Relaxed point defects in Y4Si2LiAl (Pmm2)

Each is one defect in a periodic cell, named by the atoms that it adds and removes. Nearby atoms may have rearranged, and its site needn't be the most stable one. Unless it was free, the lattice is the bulk crystal's, which may come from another functional.

One Li vacancy (Al6Li5Si12Y24, net moment 4.5 μB), relaxed in r2SCAN:
47
Lattice="-8.7909 3.8598 0 0 11.5793 0 -4.3954 -7.7195 -11.1381" pbc="T T T"
Al -6.601 -1.993 -10.333
Al -6.558 2.069 -10.312
Al -10.95 5.747 -10.266
Al -10.961 -1.849 -10.242
Al -11.063 1.819 -10.2
Y -4.541 -3.992 -9.49
Y -8.713 -3.935 -9.489
Y -4.439 0.011 -9.45
Y -8.7 0.042 -9.434
Y -8.851 3.768 -9.388
Y -4.323 3.846 -9.37
Y -6.59 -1.962 -7.109
Y -11.007 1.907 -7.085
Y -6.587 1.943 -7.092
Y -10.975 5.779 -7.091
Y -10.975 9.637 -7.096
Y -6.596 5.76 -7.036
Si -8.793 -0.009 -6.369
Si -4.392 -0.007 -6.384
Si -8.805 3.842 -6.368
Si -4.376 3.855 -6.358
Si -8.787 7.712 -6.396
Si -4.391 7.698 -6.375
Si -4.386 -1.924 -4.816
Si -8.797 1.924 -4.797
Si -4.393 1.918 -4.816
Si -8.791 5.797 -4.823
Si -4.383 5.777 -4.796
Si -8.796 9.628 -4.81
Y -6.609 -0.022 -4.136
Y -2.187 0.001 -4.11
Y -2.197 3.842 -4.07
Y -6.601 3.853 -4.137
Y -6.57 7.74 -4.138
Y -2.195 7.73 -4.123
Y -4.607 1.947 -1.8
Y -8.596 5.866 -1.817
Y -4.351 5.691 -1.696
Y -8.848 9.526 -1.676
Y -4.244 9.815 -1.661
Y -8.879 13.621 -1.671
Li -6.399 7.797 -0.912
Li -6.704 11.473 -0.852
Al -2.216 3.606 -0.822
Li -6.651 3.896 -0.793
Li -2.193 7.723 -0.839
Li -2.183 0.739 -0.356

One Y vacancy (Al6Li6Si12Y23, net moment 3.4 μB), relaxed in r2SCAN:
47
Lattice="-8.7909 3.8598 0 0 11.5793 0 -4.3954 -7.7195 -11.1381" pbc="T T T"
Al -11.016 5.966 -10.359
Al -6.647 -5.94 -10.322
Al -6.461 -1.881 -10.258
Al -10.973 1.696 -10.272
Al -10.923 -1.787 -10.052
Y -8.552 0.113 -9.492
Y -4.379 0.088 -9.493
Y -4.488 -3.962 -9.425
Y -8.717 -3.867 -9.376
Y -8.936 3.891 -9.362
Y -4.314 3.989 -9.33
Y -6.565 -1.917 -7.105
Y -10.973 1.912 -7.097
Y -10.979 5.797 -7.076
Y -6.591 5.754 -7.053
Y -6.561 1.972 -7.029
Y -10.935 9.668 -7.023
Si -8.749 0.01 -6.365
Si -4.364 0.007 -6.41
Si -4.37 7.711 -6.374
Si -8.794 3.859 -6.34
Si -4.356 3.863 -6.32
Si -8.77 7.708 -6.328
Si -4.368 -1.946 -4.831
Si -8.759 1.93 -4.798
Si -4.357 1.917 -4.782
Si -4.352 5.806 -4.804
Si -8.759 9.651 -4.781
Si -8.782 5.769 -4.75
Y -6.549 -0.001 -4.132
Y -2.187 -0.022 -4.094
Y -2.174 3.835 -4.096
Y -6.538 3.886 -4.088
Y -6.574 7.69 -4.143
Y -2.156 7.73 -4.06
Li -4.117 5.974 -1.923
Y -4.515 9.615 -1.813
Y -8.542 13.503 -1.778
Y -4.321 1.709 -1.669
Y -8.707 9.617 -1.671
Y -8.967 5.653 -1.591
Li -6.443 7.404 -0.977
Li -2.424 3.975 -0.882
Li -6.164 4.246 -0.917
Al -2.12 7.813 -0.889
Li -6.547 11.498 -0.743
Li -2.185 10.691 -0.174

One Al vacancy (Al5Li6Si12Y24, net moment 4.8 μB), relaxed in r2SCAN:
47
Lattice="-8.7909 3.8598 0 0 11.5793 0 -4.3954 -7.7195 -11.1381" pbc="T T T"
Al -6.578 -5.854 -10.258
Al -6.612 -1.878 -10.251
Al -11.022 1.876 -10.281
Al -10.962 5.838 -10.287
Al -6.588 1.942 -10.205
Y -8.782 -3.851 -9.41
Y -4.408 -3.876 -9.407
Y -8.821 0.005 -9.416
Y -4.361 0.013 -9.421
Y -8.835 3.841 -9.432
Y -4.349 3.871 -9.427
Y -6.596 -1.93 -7.086
Y -10.995 1.908 -7.09
Y -6.592 1.936 -7.075
Y -10.989 5.806 -7.102
Y -6.592 5.786 -7.094
Y -10.982 9.658 -7.062
Si -8.783 0.002 -6.356
Si -4.403 -0.002 -6.356
Si -8.792 3.856 -6.377
Si -4.393 3.863 -6.379
Si -8.786 7.723 -6.378
Si -4.401 7.72 -6.373
Si -4.407 -1.944 -4.8
Si -8.782 1.947 -4.803
Si -4.403 1.938 -4.811
Si -8.797 5.781 -4.837
Si -4.385 5.797 -4.83
Si -8.781 9.643 -4.804
Y -6.593 0.002 -4.107
Y -2.22 -0.015 -4.146
Y -6.585 3.886 -4.106
Y -2.195 3.856 -4.143
Y -6.6 7.693 -4.098
Y -2.175 7.741 -4.127
Y -9.013 5.754 -1.822
Y -4.168 5.823 -1.817
Y -4.467 2.024 -1.686
Y -4.523 9.518 -1.664
Y -8.724 9.557 -1.685
Y -8.667 13.639 -1.664
Li -2.062 7.817 -0.877
Li -2.338 11.484 -0.895
Li -2.197 3.856 -0.8
Li -6.598 11.577 -0.839
Li -6.557 4.286 -0.6
Li -6.625 7.286 -0.589

One Si vacancy (Al6Li6Si11Y24, net moment 3.9 μB), relaxed in r2SCAN:
47
Lattice="-8.7909 3.8598 0 0 11.5793 0 -4.3954 -7.7195 -11.1381" pbc="T T T"
Al -6.592 1.948 -10.305
Al -6.673 -2.133 -10.213
Al -10.997 -1.924 -10.219
Al -10.927 2.201 -10.194
Al -11.024 5.508 -10.217
Al -6.499 -5.601 -10.148
Y -8.918 -3.959 -9.374
Y -4.267 -3.744 -9.354
Y -4.552 -0.071 -9.403
Y -8.808 0.02 -9.398
Y -4.371 3.817 -9.365
Y -8.626 3.938 -9.37
Y -6.595 -1.942 -7.055
Y -6.576 1.925 -7.07
Y -10.988 1.962 -7.055
Y -11.013 5.767 -7.058
Y -6.516 5.803 -7.003
Y -11.034 9.644 -7.039
Si -8.805 -0.001 -6.357
Si -4.401 -0.006 -6.338
Si -4.392 3.839 -6.256
Si -8.769 3.871 -6.336
Si -8.791 7.709 -6.342
Si -4.384 7.747 -6.251
Si -4.39 -1.898 -4.806
Si -8.794 1.925 -4.791
Si -4.392 1.902 -4.815
Si -8.732 5.793 -4.772
Si -8.846 9.648 -4.789
Y -6.605 -0.008 -4.13
Y -2.173 0.019 -4.108
Y -6.597 3.776 -4.081
Y -2.181 3.781 -4.104
Y -6.598 7.815 -4.085
Y -2.21 7.774 -4.1
Y -4.425 1.897 -1.678
Y -8.629 5.834 -1.713
Y -8.861 9.633 -1.719
Y -4.3 9.711 -1.674
Y -8.885 13.475 -1.705
Y -4.529 5.747 -1.496
Li -6.651 11.539 -0.996
Li -2.217 3.793 -0.932
Li -2.284 7.589 -0.811
Li -6.554 7.925 -0.761
Li -2.1 11.775 -0.8
Li -6.664 3.681 -0.747
